Relaxed structures: Pb3Ba on amorphous Al2O3

The learned potential PET-MAD made the oxide and the electrode by melting and quenching. DFT then relaxed the atoms toward forces of 0.1 eV/Å.

A periodic stack of oxide and electrode (Al58Ba8O87Pb23), relaxed in r2SCAN:
176
Lattice="10.5 0 0 0 10.5 0 0 0 28.021" pbc="T T T"
O 8.866 2.478 0.183
O 0.795 6.781 0.324
O 4.41 10.255 0.349
O 6.452 6.783 0.41
O 8.85 8.418 0.433
Al 1.548 3.089 0.473
O 9.031 5.886 0.533
Al 8.422 10.218 0.548
Al 4.691 1.37 0.796
O 3.338 2.564 0.758
O 0.133 4.038 1.118
Al 5.131 5.881 1.132
O 1.807 9.519 1.124
O 0.912 1.559 1.427
Al 7.476 7.821 1.366
O 3.515 6.503 1.456
O 6.963 9.445 1.589
Al 10.456 5.715 1.704
Al 9.184 2.414 1.948
O 8.569 0.717 2.044
O 5.806 1.457 2.155
O 7.816 3.513 2.505
O 5.794 5.116 2.529
Al 2.008 9.554 2.847
Al 6.938 0.155 2.864
O 1.156 6.289 2.912
O 7.413 7.098 2.983
Al 7.696 5.229 3.12
Al 2.843 6.582 3.075
Al 0.988 1.365 3.232
Al 6.439 2.673 3.277
O 9.436 5.577 3.301
O 2.693 0.59 3.447
O 10.205 2.583 3.423
O 0.412 10.114 3.528
O 2.785 8.227 3.762
O 3.377 5.259 4.094
O 7.212 1.376 4.245
Al 5.204 5.043 4.214
O 6.105 9.521 4.151
O 5.104 3.245 4.284
Al 0.158 6.223 4.415
Al 6.623 7.825 4.378
O 7.061 4.82 4.744
O 5.295 6.743 4.851
O 1.399 2.023 5.092
Al 0.046 3.153 5.069
Al 2.637 0.819 5.236
O 0.49 7.78 5.239
Al 0.108 9.557 5.179
O 0.845 4.786 5.329
Al 2.474 8.272 5.6
Al 2.629 4.984 5.715
Al 5.372 10.13 5.705
O 4.29 1.072 5.818
Al 7.838 1.416 5.9
O 9.027 2.852 5.924
O 7.481 7.892 5.901
O 1.768 9.89 5.876
Al 4.919 2.758 5.979
O 9.227 10.332 5.961
O 4.239 8.838 6.164
Al 7.746 4.118 6.253
O 2.917 6.67 6.335
O 3.764 3.949 6.542
Al 4.675 7.142 6.496
O 6.599 2.753 6.566
O 6.811 0.05 6.671
Al 8.067 9.294 6.828
O 8.268 5.384 7.242
Al 7.462 6.861 7.527
O 5.714 6.631 7.745
O 8.341 8.282 8.212
Ba 4.312 5.036 9.734
Pb 0.077 2.069 10.048
Ba 10.252 8.387 10.033
Pb 0.69 5.076 10.663
Pb 3.548 8.304 10.698
Pb 7.828 4.803 10.814
Pb 2.885 0.786 10.97
Pb 6.499 7.855 11.713
Ba 6.56 1.02 11.88
Pb 0.072 0.103 12.694
Pb 9.632 3.201 12.888
Pb 5.508 5.174 13.07
Pb 2.273 6.349 13.151
Pb 2.982 9.489 13.685
Ba 2.626 2.893 13.883
Ba 9.029 6.437 13.932
Pb 7.215 9.388 14.714
Pb 9.917 0.643 15.72
Pb 5.979 1.617 15.682
Pb 5.913 5.098 16.097
Pb 8.696 3.457 16.498
Pb 5.88 8.129 16.998
Pb 3.407 0.002 17.253
Pb 1.546 2.637 17.397
Ba 2.608 6.952 17.526
Pb 7.018 0.154 18.289
Ba 8.536 6.354 18.609
Pb 0.187 10.009 18.619
Ba 5.035 3.053 18.839
Pb 9.598 2.323 19.396
Pb 2.337 1.035 20.104
O 2.14 6.583 20.187
O 4.919 5.265 20.417
O 9.745 7.57 20.643
O 7.966 4.781 20.79
O 5.753 2.126 21.073
Al 3.546 6.077 21.13
Al 6.457 5.5 21.233
O 6.898 7.2 21.212
Al 0.757 6.921 21.261
Al 6.558 0.591 21.631
Al 9.353 4.139 21.681
Al 8.451 8.077 21.702
O 7.435 9.533 21.731
O 0.19 5.319 22.041
O 4.239 7.431 22.141
Al 5.827 8.412 22.137
O 5.137 10.095 22.407
Al 5.925 2.946 22.584
O 2.805 5.388 22.635
O 1.347 7.833 22.689
O 6.07 4.771 22.887
O 7.189 1.667 22.989
O 9.09 3.6 23.303
Al 1.259 4.978 23.445
O 9.053 7.668 23.354
Al 2.892 7.083 23.47
O 4.666 2.413 23.688
O 6.42 7.74 23.697
Al 4.282 10.48 23.85
Al 5.825 6.104 24.082
O 2.702 0.82 24.156
Al 8.312 2.341 24.157
Al 0.146 7.663 24.215
Al 2.985 2.578 24.298
O 1.426 3.39 24.277
O 3.358 8.9 24.537
O 1.372 6.369 24.585
O 4.21 6.444 24.72
Al 7.93 7.717 24.803
O 0.361 9.424 24.794
O 9.646 1.507 25.054
Al 1.979 9.986 25.054
O 5.278 0.401 25.263
O 7.981 9.51 25.291
O 6.995 6.141 25.439
Al 5.334 2.166 25.499
O 7.077 2.533 25.459
Al 0.266 2.866 25.639
Al 9.53 10.308 25.66
O 3.771 3.025 25.806
O 9.502 7.393 25.815
Al 4.263 7.845 25.765
O 9.981 4.24 26.242
Al 6.485 9.966 26.192
O 5.722 8.45 26.359
O 2.119 10.218 26.761
O 1.134 2.127 27.008
Al 6.601 5.628 27.054
O 3.162 7.699 27.143
Al 7.31 2.393 27.299
O 7.297 0.506 27.37
O 5.466 2.342 27.448
Al 3.932 3.633 27.441
O 9.905 10.419 27.403
O 7.43 4.204 27.454
Al 9.766 7.213 27.536
O 4.93 5.099 27.562
O 2.392 4.575 27.72
Al 9.208 4.217 27.775
Al 3.075 9.317 27.95
Al 0.972 0.51 27.957
Al 2.424 6.301 27.977

A periodic stack of oxide and electrode (Al58Ba8O87Pb23), relaxed in r2SCAN:
176
Lattice="10.5 0 0 0 10.5 0 0 0 27.3086" pbc="T T T"
O 7.163 2.412 0.257
O 2.424 1.904 0.351
O 2.488 9.865 0.364
O 6.873 7.449 0.533
Al 8.291 1.16 0.779
Al 2.201 8.012 0.756
O 4.135 7.869 0.979
O 5.167 3.629 1.078
Al 7.008 4.092 1.145
Al 10.431 9.962 1.087
O 0.264 3.106 1.27
Al 1.383 4.602 1.316
Al 2.502 0.727 1.621
O 2.105 6.429 1.706
O 0.604 8.369 1.7
O 8.98 0.228 2.131
O 10.375 5.311 2.068
O 0.965 0.426 2.309
O 6.776 5.495 2.326
Al 7.324 7.162 2.289
Al 4.163 3.264 2.488
O 7.986 3.424 2.463
Al 9.718 3.724 2.577
O 2.663 4.185 2.637
O 3.743 1.48 2.744
Al 0.151 6.943 2.7
Al 4.553 8.06 2.68
O 8.89 7.255 3.148
O 6.254 8.364 3.087
Al 2.669 5.853 3.261
Al 10.13 0.722 3.455
O 3.648 9.305 3.573
O 4.177 6.632 3.676
O 9.991 2.47 3.863
O 5.16 3.744 3.88
Al 7.067 4.456 3.891
Al 4.221 0.426 4.065
O 1.234 6.398 4.127
O 9.007 4.898 4.531
O 5.929 0.336 4.564
O 10.181 10.096 4.701
Al 6.475 9.119 4.765
O 6.825 6.055 4.886
Al 8.553 6.738 4.929
O 7.364 3.081 5.106
Al 9.13 3.256 5.232
Al 5.162 6.522 5.255
O 7.933 8.508 5.423
O 2.679 3.026 5.52
Al 4.323 3.76 5.476
Al 3.367 8.88 5.46
O 5.082 8.288 5.595
O 3.363 0.176 5.651
Al 6.543 1.651 5.731
Al 1.09 6.588 5.925
O 9.961 7.316 5.947
Al 9.559 9.148 5.988
O 4.342 5.32 6.117
O 2.242 7.87 6.184
O 4.967 2.28 6.313
O 7.787 0.868 6.551
Al 3.294 1.668 6.601
O 10.084 2.657 6.587
Al 1.28 3.327 6.698
O 1.139 5.073 6.872
O 10.004 10.063 7.439
Al 9.212 1.156 7.482
O 2.075 2.093 7.761
Ba 1.305 0.054 9.346
Ba 1.174 5.357 9.721
Pb 6.347 4.012 9.816
Pb 3.897 8.211 10.01
Pb 8.569 1.791 10.171
Pb 6.018 10.341 10.594
Pb 6.769 6.907 10.871
Pb 4.005 2.426 11.306
Pb 0.725 2.536 11.914
Pb 4.016 5.674 11.979
Pb 1.627 7.96 12.045
Pb 8.719 4.538 12.243
Ba 9.003 9.547 12.543
Pb 6.654 2.171 12.941
Ba 4.994 8.918 13.96
Pb 1.593 9.542 14.695
Pb 10.303 1.794 14.816
Pb 3.16 2.082 14.804
Ba 0.803 5.634 14.847
Pb 4.553 5.204 15.014
Pb 7.785 5.264 15.433
Pb 7.364 0.752 15.848
Pb 8.432 8.343 15.852
Pb 3.078 7.44 16.977
Pb 4.002 10.447 17.056
Pb 1.513 3.149 17.424
Pb 6.117 7.079 17.39
Pb 8.682 3.013 17.605
Ba 0.232 10.314 17.763
Ba 5.152 3.311 17.968
Al 3.192 0.386 19.837
O 1.786 9.783 19.948
O 4.562 1.696 20.134
Ba 1.372 6.597 20.212
O 8.077 8.219 20.242
O 7.287 0.707 20.27
O 9.773 0.428 20.507
Al 8.792 2.087 20.531
O 4.653 4.254 20.61
Al 8.311 9.856 20.727
O 2.212 1.832 20.818
O 10.038 3.349 20.792
O 4.506 9.823 20.878
Al 5.692 0.671 20.982
Al 3.677 2.88 21.137
O 5.574 7.017 21.218
Al 0.659 10.065 21.217
Al 7.391 7.019 21.251
Al 1.045 2.979 21.495
O 7.334 5.184 21.586
Al 5.528 5.283 21.632
O 2.237 4.323 21.719
Al 4.442 8.297 21.761
O 0.012 8.49 21.803
O 2.774 7.811 22.043
O 8.24 2.408 22.369
O 8.238 9.963 22.504
O 5.956 1.148 22.633
Al 8.252 4.154 22.773
O 7.89 7.382 22.905
O 1.234 10.374 22.889
O 3.921 2.791 22.966
O 0.811 2.592 23.239
Al 3.245 4.418 23.193
Al 1.595 8.556 23.223
Al 9.224 8.569 23.197
O 4.826 5.269 23.321
O 5.306 8.637 23.349
Al 7.716 0.966 23.389
O 9.665 4.78 23.679
Al 5.046 1.822 24.04
Al 0.593 1.037 24.054
Al 6.801 8.034 24.154
O 0.137 8.05 24.193
Al 0.579 3.968 24.302
O 7.342 4.359 24.36
O 9.378 0.714 24.464
O 2.115 4.913 24.46
Al 4.184 9.312 24.546
O 2.659 8.643 24.597
O 3.947 0.55 24.77
O 6.61 1.016 24.896
Al 5.691 4.996 24.931
O 8.153 8.904 24.884
O 6.523 6.71 25.343
O 5.11 3.272 25.384
Al 8.825 4.594 25.441
O 1.445 1.307 25.553
O 10.212 3.482 25.786
Al 0.126 7.634 25.884
O 5.3 8.951 25.932
Al 8.994 10.193 25.905
O 9.387 6.347 25.992
Al 2.608 5.636 26.078
O 4.366 5.961 26.126
Al 6.097 0.021 26.272
Al 2.972 0.741 26.364
O 1.69 7.125 26.545
Al 7.789 6.613 26.62
O 10.096 9.068 26.774
O 7.637 4.873 26.95
Al 5.209 7.409 26.895
Al 0.695 2.382 26.976
Al 5.459 2.577 26.99
O 1.942 4.379 27.021
O 4.814 0.951 27.085
O 7.614 10.339 27.092
O 9.884 0.997 27.215

A periodic stack of oxide and electrode (Al58Ba8O87Pb23), relaxed in r2SCAN:
176
Lattice="10.5 0 0 0 10.5 0 0 0 28.4095" pbc="T T T"
O 8.431 8.282 0.255
O 6.311 10.472 0.42
O 0.853 0.954 0.518
O 8.374 1.982 0.676
O 5.826 7.322 0.65
Al 6.621 5.777 0.778
Al 9.553 7.057 0.928
Al 6.762 8.772 0.88
Al 2.512 1.188 1.266
Al 9.917 1.585 1.348
O 5.112 4.874 1.444
Al 3.611 5.984 1.37
Al 2.081 8.599 1.588
Al 7.239 0.816 1.83
O 8.127 6.202 1.803
O 0.584 7.566 1.851
O 3.175 2.588 2.104
O 6.104 2.058 2.314
O 2.389 10.238 2.345
Al 4.902 3.268 2.387
O 2.349 5.107 2.414
O 3.319 7.527 2.388
O 6.958 9.466 2.541
O 9.011 0.541 2.555
O 0.169 2.468 2.735
Al 1.179 6.282 3.057
O 10.173 5.429 3.282
Al 2.511 3.487 3.507
Al 8.472 5.886 3.484
Al 10.071 1.01 3.856
O 4.242 3.941 3.936
Al 10.072 3.726 4.015
Al 2.349 0.037 4.092
Al 6.896 8.783 4.139
Al 3.637 7.565 4.241
O 8.262 4.33 4.339
O 8.121 7.349 4.432
O 2.734 1.682 4.535
O 1.752 7.144 4.488
O 5.491 7.756 4.453
O 0.634 10.298 4.628
O 1.253 4.004 4.705
O 3.354 9.302 4.813
O 9.736 2.226 5.011
O 6.908 10.09 5.447
Al 4.487 4.523 5.582
O 3.912 6.267 5.573
O 5.383 2.283 5.861
Al 3.687 1.928 6.02
Al 7.661 4.283 6.058
O 6.078 5.147 6.1
Al 5.512 6.958 6.123
Al 8.572 7.081 6.188
Al 1.22 7.175 6.199
O 10.066 7.974 6.257
Al 0.242 9.633 6.316
Al 6.703 1.306 6.397
O 3.228 3.603 6.505
Al 1.511 4.122 6.491
Al 3.377 9.429 6.609
O 7.922 2.607 6.743
Al 9.67 2.025 6.768
O 8.749 5.459 6.762
O 7.082 7.702 6.872
O 1.765 8.778 6.871
O 4.787 8.488 7.041
Al 6.383 9.31 7.031
O 9.854 0.344 7.102
O 3.414 0.586 7.097
O 1.261 5.729 7.092
O 0.356 3.138 7.365
O 6.393 0.328 7.841
Ba 10.126 4.911 9.205
Ba 4.563 1.007 9.554
Pb 6.607 3.752 10.79
Pb 3.445 4.506 10.893
Pb 7.761 6.58 11.624
Pb 3.096 7.596 11.665
Ba 0.002 9.767 11.781
Pb 7.513 1.089 11.907
Pb 1.033 2.878 12.122
Pb 5.971 8.992 12.078
Pb 0.332 6.167 12.666
Pb 5.2 5.612 13.284
Ba 4.396 1.837 13.848
Ba 8.552 3.513 14.21
Pb 1.611 8.402 14.689
Pb 1.083 1.17 14.893
Pb 8.008 7.138 14.932
Pb 8.813 10.129 15.006
Pb 5.362 8.813 15.22
Pb 1.318 4.372 15.417
Pb 3.53 6.334 16.202
Pb 6.353 1.023 16.597
Pb 6.033 4.325 16.581
Pb 3.316 2.745 17.405
Pb 9.36 5.333 17.385
Pb 9.82 8.503 17.706
Ba 9.718 1.702 17.981
Ba 3.051 9.488 17.983
Pb 1.726 5.266 18.607
Pb 6.887 9.116 18.584
Ba 5.139 5.819 19.581
O 9.12 1.147 20.449
Al 8.432 9.983 20.901
O 10.124 9.285 21.395
O 2.502 9.487 21.385
Al 8.132 2.084 21.526
O 6.87 3.389 21.551
O 3.317 6.446 21.616
O 6.637 5.987 21.727
O 4.69 1.282 21.784
O 1.315 1.586 21.905
O 5.16 8.714 21.891
O 7.295 0.567 22.006
O 9.451 6.035 22.035
Al 1.02 10.201 21.951
O 3.616 3.517 22.077
Al 3.411 8.158 22.079
Al 5.341 2.916 22.246
Al 7.998 4.915 22.225
O 7.968 8.482 22.221
Al 3.047 1.773 22.274
O 9.212 3.292 22.292
Al 9.597 7.797 22.265
Al 5.694 10.396 22.336
Al 6.485 7.588 22.37
Al 2.826 5.082 22.616
Al 0.37 2.944 22.761
O 1.109 4.587 22.96
O 0.129 7.431 23.741
O 0.939 9.967 23.704
Al 10.17 5.662 23.764
O 3.085 7.933 23.821
O 3.055 1.267 23.984
O 5.478 2.835 24.009
O 8.177 5.306 24.009
O 6.037 7.419 24.108
O 5.449 10.405 24.068
O 3.702 5.285 24.18
O 0.457 2.303 24.414
Al 1.464 8.364 24.604
Al 4.365 6.895 24.745
Al 1.542 0.733 24.798
Al 4.64 1.383 24.878
Al 4.778 4.125 25.064
Al 7.122 6.287 25.052
O 10.43 5.045 25.47
Al 5.598 9.402 25.578
O 5.68 5.481 25.666
O 3.921 2.855 25.906
Al 0.27 3.272 25.932
O 2.022 9.625 25.882
O 1.761 7.107 26.029
O 4.416 8.084 26.115
O 8.373 6.812 26.212
O 7.14 9.186 26.236
O 4.83 0.334 26.332
O 1.379 1.463 26.485
O 9.242 3.39 26.84
Al 9.109 5.281 26.878
Al 8.59 8.569 26.864
O 10.042 9.513 26.884
O 1.641 3.97 27.05
Al 2.858 8.164 26.979
Al 2.71 2.537 27.086
Al 1.434 5.786 27.202
O 6.258 2.458 27.376
Al 1.011 10.285 27.36
Al 5.343 1.084 27.822
Al 7.779 3.061 27.82
O 7.618 4.861 28.014
O 10.302 6.033 28.04
O 2.811 6.453 28.234
O 3.564 1.496 28.278
O 2.178 9.143 28.329

A periodic stack of oxide and electrode (Al58Ba8O87Pb23), relaxed in r2SCAN:
176
Lattice="10.5 0 0 0 10.5 0 0 0 27.4537" pbc="T T T"
O 7.626 3.211 0.072
O 8.565 5.807 0.067
O 7.893 0.461 0.176
Al 4.553 5.18 0.418
O 4.984 3.401 0.643
O 5.569 6.551 0.722
Al 7.345 7.044 0.653
O 2.831 5.309 0.892
O 4.275 0.705 1.013
O 3.443 8.521 1.025
Al 1.77 7.594 1.16
Al 2.572 10.165 1.22
Al 0.441 2.097 1.335
O 0.314 6.37 1.273
Al 6.579 3.254 1.542
O 6.715 8.562 1.6
O 1.098 9.149 1.818
Al 8.205 0.668 1.87
O 1.842 1.139 1.938
O 1.25 3.519 1.85
Al 4.998 8.071 1.886
O 6.679 1.559 2.321
O 9.531 1.79 2.366
Al 1.804 5.124 2.447
O 8.067 6.694 2.36
O 8.919 9.751 2.539
Al 5.075 0.777 2.599
O 6.423 4.489 2.726
Al 9.77 6.31 2.735
O 2.27 6.846 2.767
Al 7.914 8.407 2.967
Al 2.432 2.505 3.068
O 4.943 9.592 3.089
O 4.891 7.033 3.424
O 3.014 4.198 3.451
Al 0.27 9.204 3.46
O 4.033 1.764 3.622
O 0.303 5.239 3.671
Al 6.212 5.808 3.848
O 9.671 7.759 3.85
Al 10.04 1.64 4.068
Al 3.067 7.435 4.231
O 1.203 2.149 4.314
O 1.835 8.837 4.394
O 7.178 8.42 4.608
O 10.174 10.46 4.634
Al 5.537 9.182 4.74
O 8.729 2.304 5.035
Al 3.64 4.592 5.048
O 7.645 5.833 5.089
O 5.771 0.386 5.258
O 5.292 5.151 5.333
Al 4.421 1.735 5.435
Al 0.755 5.332 5.394
O 2.524 5.988 5.381
Al 8.732 7.356 5.47
O 4.047 8.509 5.533
Al 7.186 1.443 5.745
O 6.019 2.751 5.81
O 3.299 3.13 5.937
Al 2.529 9.537 5.878
O 2.933 0.738 6.021
Al 6.865 4.37 6.012
Al 1.701 2.214 6.078
O 0.564 3.774 6.197
O 10.214 6.477 6.18
Al 9.611 10.426 6.36
O 9.363 8.688 6.611
Al 9.55 2.897 6.651
O 0.18 1.373 6.844
O 8.134 0.651 6.917
O 8.104 3.787 7.152
O 1.58 8.851 7.18
Al 0.2 7.716 7.433
Ba 3.707 7.006 7.998
Pb 0.889 3.654 9.684
Pb 4.573 10.179 9.679
Pb 3.824 2.868 9.807
Ba 7.66 3.239 9.847
Pb 7.76 6.91 9.776
Pb 7.611 9.906 9.775
Ba 0.963 10.426 9.794
Pb 0.453 6.684 10.125
Pb 5.01 5.542 10.836
Pb 3.296 7.874 11.377
Pb 3.739 0.972 12.464
Pb 9.21 4.871 12.906
Ba 2.39 4.524 13.201
Ba 6.493 8.253 13.191
Pb 6.823 1.596 13.441
Pb 6.185 4.617 13.665
Pb 0.033 7.309 14.525
Pb 0.841 0.105 14.72
Pb 3.045 8.129 14.656
Pb 10.115 3.296 15.404
Pb 4.482 0.6 15.593
Pb 8.366 10.043 15.61
Pb 4.749 5.762 16.229
Pb 7.075 2.45 16.495
Pb 5.765 8.663 16.815
Pb 1.511 5.634 16.883
Ba 8.255 5.933 17.087
Pb 0.408 8.716 17.478
Ba 1.502 1.721 17.849
Ba 7.727 10.177 19.376
O 9.129 6.074 19.637
O 2.513 0.806 20.345
O 10.227 0.764 20.294
Al 10.024 7.47 20.338
O 7.647 1.923 20.841
O 1 8.518 20.848
Al 1.1 10.304 20.815
Al 8.836 4.961 20.905
O 9.985 3.586 21.131
Al 9.34 1.913 21.236
O 7.154 4.548 21.247
O 8.725 8.392 21.171
O 4.721 3.034 21.296
Al 3.278 1.939 21.398
O 0.653 6.126 21.397
Al 6.47 2.959 21.598
O 6.058 7.401 21.741
O 2.353 3.446 21.756
Al 0.906 4.418 21.867
Al 1.834 7.36 22.038
O 3.18 6.023 22.229
Al 3.894 4.367 22.339
O 3.332 8.471 22.269
Al 7.41 8.493 22.331
O 8.784 5.822 22.5
Al 6.979 5.968 22.492
O 1.327 0.038 22.622
Al 4.536 7.159 22.695
O 6.972 10.099 22.669
O 3.815 1.021 22.907
O 9.291 1.32 22.957
O 5.446 5.227 22.98
Al 2.97 9.968 23.075
O 6.397 2.248 23.325
Al 7.604 0.923 23.533
O 0.489 4.642 23.564
Al 10.072 6.225 23.669
O 0.858 7.55 23.717
Al 0.227 0.744 23.804
O 7.399 7.459 23.794
O 4.033 3.646 24.028
Al 4.75 2.048 24.059
O 4.773 7.033 24.504
O 0.857 2.137 24.733
O 2.91 9.342 24.721
Al 4.905 5.185 24.776
Al 0.065 3.751 25.014
Al 1.27 8.584 25.198
O 0.414 10.182 25.204
O 7.845 0.655 25.273
O 9.457 5.917 25.278
Al 6.396 7.452 25.257
O 8.899 3.304 25.43
O 6.526 5.459 25.583
O 4.555 1.293 25.683
O 5.578 9.306 25.895
Al 3.983 10.031 25.962
Al 1.248 1.159 26.223
Al 8.041 4.724 26.21
O 3.887 4.956 26.217
O 0.744 4.641 26.43
Al 7.215 9.84 26.428
Al 8.504 1.885 26.579
O 7.561 8.068 26.56
O 1.074 7.582 26.681
O 2.473 2.558 26.904
Al 2.355 4.326 26.931
Al 10.298 6.197 26.905
O 2.438 10.46 26.894
O 10.318 1.67 27.199
Al 4.12 2.034 27.295

A periodic stack of oxide and electrode (Al58Ba8O87Pb23), relaxed in r2SCAN:
176
Lattice="10.5 0 0 0 10.5 0 0 0 26.8493" pbc="T T T"
O 10.184 10.423 0.015
O 7.655 8.634 0.182
Al 10.065 3.587 0.484
O 7.052 5.919 0.73
O 2.019 6.233 0.678
Al 0.366 6.599 0.811
O 1.366 3.448 1.157
O 4.444 1.932 1.29
O 9.226 2.157 1.306
O 4.22 4.828 1.268
O 6.658 3.454 1.4
O 9.987 5.166 1.439
O 6.834 0.444 1.533
O 2.606 9.787 1.456
Al 5.05 0.147 1.617
Al 10.072 0.597 1.679
Al 7.538 2.006 1.835
Al 7.385 9.231 1.867
Al 5.005 3.417 2.061
Al 2.932 5.777 2.067
O 0.361 7.906 2.058
O 5.609 8.88 2.083
O 1.002 1.26 2.374
Al 7.059 6.128 2.501
Al 1.931 8.555 2.511
O 9.082 9.834 2.487
O 3.206 7.405 2.809
O 7.895 7.682 2.756
Al 1.471 3.096 2.905
Al 2.537 0.571 3.011
Al 9.672 4.935 3.168
O 4.317 0.265 3.296
O 7.946 4.832 3.327
Al 4.838 7.899 3.338
Al 9.525 8.123 3.301
O 2.225 4.872 3.442
O 5.572 6.298 3.445
O 7.477 2.09 3.565
O 2.672 2.184 3.823
O 10.441 3.48 3.763
O 5.397 3.684 3.754
O 1.656 9.691 3.858
O 9.964 6.421 3.959
Al 7.178 3.684 4.465
Al 4.928 5.019 4.885
O 4.906 8.753 4.887
Al 4.993 0.041 4.953
O 9.784 0.823 5.007
Al 8.028 1.235 4.996
O 9.896 8.556 5.059
Al 0.473 9.969 5.213
Al 10.206 2.58 5.338
Al 2.37 5.316 5.281
O 6.682 0.258 5.435
O 3.818 6.395 5.429
Al 2.862 2.405 5.589
O 8.464 2.921 5.611
O 3.554 4.02 5.691
O 6.484 4.811 5.711
Al 10.078 6.805 5.675
O 3.757 0.875 5.993
O 1.221 2.736 6.101
O 1.024 5.962 6.157
Al 4.573 7.742 6.327
O 1.327 10.062 6.646
O 8.753 6.438 6.741
Al 7.12 5.781 7.076
O 6.035 7.182 7.1
Al 2.882 10.341 7.333
O 3.796 8.829 7.416
Ba 7.824 9.104 7.501
Ba 0.014 5.229 8.845
Pb 9.22 1.681 9.067
Pb 6.653 4.151 9.341
Pb 5.604 1.183 9.404
Pb 2.117 1.214 9.707
Pb 0.195 9.225 9.653
Ba 4.494 8.351 9.924
Pb 7.861 7.166 10.742
Pb 7.856 10.425 11.214
Pb 8.485 3.335 11.644
Pb 2.448 4.689 11.589
Pb 1.69 7.789 11.872
Pb 5.43 5.588 12.033
Pb 4.034 1.26 12.174
Ba 0.456 0.949 12.779
Pb 9.816 5.935 12.778
Pb 3.556 9.092 13.936
Pb 6.84 1.372 14.083
Ba 7.099 8.299 14.319
Pb 2.228 3.693 14.498
Pb 6.597 4.513 14.715
Pb 0.347 8.374 14.908
Pb 9.583 3.493 15.185
Pb 9.2 0.464 16.136
Pb 4.493 2.792 16.326
Pb 3.3 5.834 16.433
Pb 10.459 5.74 17.115
Ba 1.312 2.478 17.905
Ba 7.387 3.458 18.227
Ba 1.94 8.329 18.459
Al 3.983 4.515 18.95
O 2.849 3.484 19.802
Al 9.77 5.248 19.916
O 4.021 8.738 19.935
O 5.247 5.112 19.977
O 8.023 5.221 20.034
O 8.328 2.322 20.322
O 7.026 10.167 20.33
O 6.709 7.702 20.422
Al 5.583 9.13 20.503
O 9.793 8.684 20.599
O 0.148 3.804 20.656
Al 6.588 5.929 20.68
Al 8.111 8.781 20.802
O 1.894 7.601 20.872
O 0.834 1.498 21.118
Al 7.31 1.213 21.179
Al 1.867 3.208 21.184
Al 9.724 2.252 21.416
O 10.056 6.09 21.507
Al 0.323 7.65 21.542
Al 3.321 8.383 21.59
O 5.863 1.744 21.95
O 4.952 9.465 22.121
O 8.767 0.767 22.203
O 2.86 2.106 22.331
Al 1.716 0.783 22.443
O 1.922 4.628 22.43
O 2.334 9.638 22.472
Al 0.143 4.808 22.557
O 6.525 6.002 22.602
O 7.857 8.658 22.594
Al 4.507 2.308 22.846
O 3.646 7.132 22.927
O 10.069 3.161 22.958
O 4.639 4.088 23.133
Al 3.308 5.372 23.197
O 0.431 7.776 23.386
Al 6.791 7.552 23.46
Al 8.511 10.103 23.482
Al 6.256 4.601 23.714
Al 5.37 10.158 23.689
O 7.544 3.419 23.845
Al 1.44 9.123 23.926
O 0.831 0.331 23.972
O 6.984 0.217 24.135
O 9.942 5.34 24.151
O 4.557 1.182 24.288
O 5.5 8.453 24.357
Al 9.349 3.569 24.559
Al 9.619 7.059 24.56
Al 7.358 1.84 24.699
O 9.326 9.145 24.683
Al 3.954 7.519 24.828
O 9.071 1.613 24.931
O 3.252 5.797 24.918
O 7.735 6.98 24.864
O 2.646 8.834 25.244
Al 0.196 1.096 25.479
O 5.895 4.862 25.461
O 0.448 2.978 25.758
O 6.399 2.34 26.042
O 3.648 3.308 25.993
Al 4.723 1.788 26.145
O 1.981 1.047 26.221
O 8.71 4.026 26.226
Al 4.242 5.17 26.261
O 4.88 7.02 26.335
O 10.11 7.394 26.29
Al 6.681 7.206 26.387
Al 9.258 8.987 26.394
Al 2.078 2.795 26.537
Al 2.882 10.061 26.577
O 4.571 0.013 26.666
Al 7.03 4.218 26.694
